Relaxed structures: Fm-3m Li2Te(111) on P63/mmc GaS(0001)

4 cells of Li2Te(111) on 7 of GaS(0001), with [1-10] along [5-4-10]; the film is strained by +3.2% and +3.2% in the plane and −1.3% along its normal. The learned potential PET-MAD placed the film on the substrate, for up to three pairs of terminations. DFT then relaxed up to 6 Å on each side of the interface, with the rest of the substrate held and the rest of the film rigid, and the same atoms of each slab alone.

The interface (42 Ga, 40 Li, 42 S and 20 Te atoms), relaxed in r2SCAN+rVV10:
144
Lattice="-1.7892 9.2969 0 -7.1568 -6.198 0 0 0 53.76" pbc="T T F"
S -7.157 -4.129 7.4
S -5.368 -1.03 7.4
S -1.789 -1.03 7.4
S -7.157 2.069 7.4
S -3.578 2.069 7.4
S -5.367 5.168 7.4
S -1.789 5.168 7.4
Ga -7.157 -2.063 8.48
Ga -3.579 -2.063 8.48
Ga -5.368 1.036 8.48
Ga -1.789 1.036 8.48
Ga -7.157 4.135 8.48
Ga -3.579 4.135 8.48
Ga -1.789 7.234 8.48
Ga -7.155 -2.067 10.926
Ga -3.576 -2.066 10.926
Ga -5.366 1.032 10.926
Ga -1.787 1.032 10.926
Ga -7.155 4.131 10.926
Ga -3.576 4.131 10.926
Ga -1.787 7.23 10.926
S -7.157 -4.132 12.002
S -5.368 -1.033 12.002
S -1.789 -1.033 12.002
S -7.157 2.066 12.002
S -3.578 2.066 12.002
S -5.368 5.165 12.002
S -1.789 5.165 12.002
S -7.157 -2.066 15.153
S -3.578 -2.066 15.153
S -5.368 1.033 15.153
S -1.789 1.033 15.153
S -7.157 4.132 15.153
S -3.578 4.132 15.153
S -1.789 7.231 15.153
Ga -7.157 -4.132 16.227
Ga -5.368 -1.033 16.227
Ga -1.789 -1.033 16.227
Ga -7.157 2.066 16.227
Ga -3.578 2.066 16.227
Ga -5.368 5.165 16.227
Ga -1.789 5.165 16.227
Ga -7.157 -4.132 18.664
Ga -5.368 -1.033 18.664
Ga -1.789 -1.033 18.664
Ga -7.157 2.066 18.664
Ga -3.578 2.066 18.664
Ga -5.368 5.165 18.664
Ga -1.789 5.165 18.664
S -7.157 -2.066 19.737
S -3.578 -2.066 19.737
S -5.368 1.033 19.737
S -1.789 1.033 19.737
S -7.157 4.132 19.737
S -3.578 4.132 19.737
S -1.789 7.231 19.737
S -7.157 -4.132 22.889
S -5.368 -1.033 22.889
S -1.789 -1.033 22.889
S -7.157 2.066 22.889
S -3.578 2.066 22.889
S -5.368 5.165 22.889
S -1.789 5.165 22.889
Ga -7.153 -2.072 23.954
Ga -3.578 -2.067 23.96
Ga -5.364 1.04 23.959
Ga -1.789 1.032 23.977
Ga -7.157 4.134 23.96
Ga -3.581 4.13 23.956
Ga -1.796 7.232 23.957
Ga -7.144 -2.07 26.379
Ga -3.59 -2.074 26.395
Ga -5.377 1.046 26.389
Ga -1.787 1.028 26.438
Ga -7.15 4.127 26.392
Ga -3.58 4.137 26.387
Ga -1.796 7.214 26.385
S -1.772 5.148 27.445
S -7.139 -4.133 27.484
S -1.799 -1.057 27.485
S -5.373 -1.012 27.451
S -7.179 2.053 27.454
S -3.583 2.079 27.485
S -5.365 5.162 27.478
Li -2.529 -1.584 30.33
Li -3.473 3.016 30.336
Li -6.167 -4.674 30.365
Li -7.035 -0.052 30.506
Te -5.234 -2.127 31.076
Te -1.672 0.989 31.064
Te -6.137 2.546 31.076
Te -2.579 5.635 31.08
Li -4.335 0.466 32.005
Li -0.789 3.558 32.004
Li -5.244 5.119 32.013
Li -1.678 8.231 32.004
Li -5.247 -2.121 33.873
Li -1.672 0.987 33.871
Li -6.138 2.54 33.873
Li -2.573 5.639 33.876
Te -4.354 0.469 34.786
Te -0.777 3.571 34.785
Te -5.249 5.119 34.796
Te -1.669 8.221 34.786
Li -6.144 -4.692 35.68
Li -2.566 -1.593 35.68
Li -7.038 -0.044 35.68
Li -3.46 3.055 35.68
Li -4.353 0.473 37.575
Li -0.775 3.572 37.575
Li -5.248 5.122 37.575
Li -1.67 8.221 37.575
Te -6.142 -4.692 38.476
Te -2.564 -1.593 38.476
Te -7.037 -0.044 38.476
Te -3.458 3.055 38.476
Li -5.249 -2.11 39.376
Li -1.671 0.989 39.376
Li -6.144 2.538 39.376
Li -2.566 5.637 39.376
Li -6.143 -4.692 41.27
Li -2.564 -1.593 41.27
Li -7.037 -0.043 41.27
Li -3.459 3.056 41.27
Te -5.247 -2.11 42.171
Te -1.669 0.989 42.171
Te -6.142 2.539 42.171
Te -2.564 5.638 42.171
Li -4.357 0.47 43.07
Li -0.778 3.569 43.07
Li -5.251 5.119 43.07
Li -1.673 8.218 43.07
Li -5.24 -2.106 44.945
Li -1.662 0.993 44.945
Li -6.135 2.543 44.945
Li -2.557 5.642 44.945
Te -4.348 0.471 45.864
Te -0.77 3.57 45.864
Te -5.243 5.119 45.864
Te -1.665 8.218 45.864
Li -6.137 -4.692 46.449
Li -2.559 -1.593 46.449
Li -7.032 -0.044 46.449
Li -3.453 3.055 46.449

The strained slab of Fm-3m Li2Te(111) alone (40 Li and 20 Te atoms), relaxed in r2SCAN+rVV10:
60
Lattice="-1.7892 9.2969 0 -7.1568 -6.198 0 0 0 30.24" pbc="T T F"
Li -6.143 -4.696 7.124
Li -2.566 -1.596 7.12
Li -7.038 -0.047 7.12
Li -3.459 3.051 7.122
Te -5.249 -2.112 7.695
Te -1.67 0.986 7.695
Te -6.143 2.536 7.695
Te -2.565 5.635 7.695
Li -4.354 0.47 8.649
Li -0.774 3.569 8.648
Li -5.246 5.119 8.648
Li -1.671 8.216 8.648
Li -5.252 -2.114 10.508
Li -1.671 0.984 10.507
Li -6.145 2.535 10.507
Li -2.568 5.634 10.507
Te -4.356 0.469 11.417
Te -0.777 3.568 11.416
Te -5.25 5.118 11.416
Te -1.672 8.217 11.416
Li -6.146 -4.696 12.302
Li -2.567 -1.597 12.302
Li -7.04 -0.047 12.302
Li -3.462 3.052 12.302
Li -4.355 0.47 14.196
Li -0.776 3.569 14.196
Li -5.249 5.119 14.196
Li -1.671 8.218 14.196
Te -6.144 -4.695 15.097
Te -2.565 -1.596 15.097
Te -7.038 -0.047 15.097
Te -3.46 3.052 15.097
Li -5.251 -2.113 15.998
Li -1.673 0.986 15.998
Li -6.146 2.535 15.998
Li -2.567 5.634 15.998
Li -6.144 -4.695 17.892
Li -2.566 -1.596 17.892
Li -7.039 -0.046 17.892
Li -3.46 3.053 17.892
Te -5.249 -2.113 18.793
Te -1.671 0.986 18.793
Te -6.144 2.536 18.793
Te -2.565 5.635 18.793
Li -4.358 0.467 19.691
Li -0.78 3.566 19.691
Li -5.253 5.116 19.691
Li -1.674 8.215 19.691
Li -5.242 -2.109 21.566
Li -1.663 0.99 21.566
Li -6.136 2.54 21.566
Li -2.558 5.639 21.566
Te -4.35 0.468 22.485
Te -0.772 3.567 22.485
Te -5.245 5.116 22.485
Te -1.666 8.215 22.485
Li -6.139 -4.695 23.07
Li -2.56 -1.596 23.07
Li -7.033 -0.047 23.07
Li -3.455 3.052 23.07
